Relaxed point defects in CdZn2Se3 (Cc)

Each is one defect in a periodic cell, named by the atoms that it adds and removes. Nearby atoms may have rearranged, and its site needn't be the most stable one. Unless it was free, the lattice is the bulk crystal's, which may come from another functional.

P in place of one Se atom (Cd8PSe23Zn16, charge +1), relaxed in r2SCAN+rVV10:
48
Lattice="-5.8611 6.1578 6.666 -5.8611 -6.1578 6.666 8.3063 6.1578 6.6788" pbc="T T T"
Cd -1.032 -0.966 3.311
P 0.36 1.147 3.283
Zn -0.997 3.052 3.438
Se 1.704 1.036 5.318
Se -4.672 -2.967 5.847
Se -4.849 0.991 5.815
Se -1.257 -1.179 5.937
Se -1.213 3.263 5.863
Se -4.68 5.007 5.977
Se 2.405 4.985 5.962
Zn 1.076 3.063 6.64
Cd -2.37 1.062 6.721
Zn -5.874 3.012 6.713
Zn 4.698 5.125 6.744
Zn -2.358 5.189 6.69
Se -2.102 -3.118 9.093
Se 1.375 2.87 9.083
Se -2.297 5.061 9.113
Se -5.968 -1.022 9.151
Se -5.771 2.94 9.158
Se 4.74 5.14 9.183
Se -2.229 1.153 9.339
Se 1.359 7.332 9.275
Zn -3.237 7.185 9.544
Cd 0.207 5.072 9.912
Cd -3.481 -1.061 10
Zn -7.011 1.021 10.014
Zn 0.094 1.017 10.043
Zn -3.483 3.116 10.038
Zn 3.637 3.134 10.023
Zn 3.666 7.168 10.047
Se 0.151 9.454 12.43
Se -7.134 1.007 12.454
Se -0.087 1.006 12.524
Se -3.428 3.271 12.489
Se 0.098 4.942 12.556
Cd 2.405 1.037 13.241
Cd -4.641 1.081 13.312
Zn -8.217 2.992 13.324
Zn -4.817 5.129 13.271
Zn -1.164 3.033 13.418
Zn 2.403 5.128 13.389
Cd -0.726 7.232 13.369
Se -4.655 5.213 15.734
Se -0.878 2.882 15.852
Se -1.04 7.292 15.942
Zn -5.677 3.179 16.619
Cd -2.18 5.019 16.657

P in place of one Se atom (Cd16PSe47Zn32, charge -1), relaxed in r2SCAN+rVV10:
96
Lattice="4.6385 0 -13.3384 -14.1674 0 -0.0128 -7.0837 12.3156 -0.0064" pbc="T T T"
Cd -9.528 1.078 -13.34
Cd -2.453 1.078 -13.343
Zn -5.988 3.031 -13.315
Zn 1.103 3.027 -13.298
Zn -9.524 5.144 -13.339
Zn -2.452 5.142 -13.339
Cd -13.073 7.222 -13.344
Zn -9.523 9.187 -13.32
Zn -2.44 9.187 -13.311
Zn -13.077 11.305 -13.347
Zn -5.987 11.304 -13.334
Se -5.898 2.942 -10.861
Se 1.221 2.932 -10.86
Se -9.637 5.158 -10.906
Se -2.534 5.151 -10.886
Se -9.428 9.101 -10.869
Se -2.353 9.103 -10.858
Se -13.171 11.309 -10.896
Se -6.081 11.32 -10.883
Se -9.467 1.183 -10.731
Se -2.379 1.163 -10.722
Se -13.006 7.308 -10.724
Se -5.926 7.31 -10.727
Zn -7.161 1.017 -9.987
Zn -0.053 1.042 -9.973
Zn -3.604 3.139 -9.982
Cd -7.179 5.092 -9.996
Cd -0.045 5.062 -9.988
Zn -10.676 7.173 -9.989
Zn -3.603 7.174 -10.001
Zn -14.222 9.291 -9.991
Zn -7.133 9.299 -9.985
Cd -10.689 11.255 -10.018
Cd -3.589 11.282 -9.989
Zn -10.665 3.163 -9.833
P -10.592 3.25 -7.55
Se -10.809 7.171 -7.551
Se -3.699 7.173 -7.554
Se -7.255 1.023 -7.55
Se -0.141 1.002 -7.531
Se -3.502 3.23 -7.532
Se -14.135 9.392 -7.541
Se -7.06 9.375 -7.532
Se -14.149 5.018 -7.386
Se -7.077 4.986 -7.384
Se -17.729 11.18 -7.387
Se -10.629 11.175 -7.396
Cd -11.756 1.227 -6.762
Cd -4.783 1.082 -6.692
Zn -8.466 3.039 -6.732
Zn -1.195 3.031 -6.679
Zn -11.768 5.018 -6.718
Zn -4.769 5.148 -6.684
Cd -15.38 7.225 -6.699
Cd -8.325 7.199 -6.715
Zn -11.838 9.187 -6.675
Zn -4.757 9.198 -6.672
Zn -15.404 11.312 -6.697
Zn -8.304 11.311 -6.686
Se -8.208 2.927 -4.236
Se -1.119 2.933 -4.21
Se -4.863 5.145 -4.225
Se -11.962 5.162 -4.239
Se -11.754 9.098 -4.214
Se -4.672 9.086 -4.207
Se -15.495 11.318 -4.233
Se -8.412 11.296 -4.228
Se -11.793 1.142 -4.095
Se -4.7 1.159 -4.064
Se -15.332 7.325 -4.07
Se -8.252 7.297 -4.079
Zn -9.485 1.038 -3.353
Zn -12.977 3.126 -3.35
Cd -9.483 5.058 -3.382
Cd -2.375 5.087 -3.355
Zn -13.008 7.172 -3.35
Cd -13.014 11.253 -3.364
Cd -5.92 11.254 -3.361
Zn -2.377 1.016 -3.343
Zn -5.944 3.131 -3.331
Zn -5.933 7.168 -3.347
Zn -16.549 9.306 -3.331
Zn -9.461 9.276 -3.329
Se -9.572 1.014 -0.891
Se -2.481 1.012 -0.887
Se -12.91 3.227 -0.884
Se -5.826 3.227 -0.869
Se -13.111 7.175 -0.896
Se -6.026 7.169 -0.887
Se -16.456 9.383 -0.871
Se -9.372 9.379 -0.867
Se -16.485 5.005 -0.739
Se -9.406 5.002 -0.742
Se -20.033 11.163 -0.742
Se -12.947 11.169 -0.733
Cd -10.631 7.219 -0.01
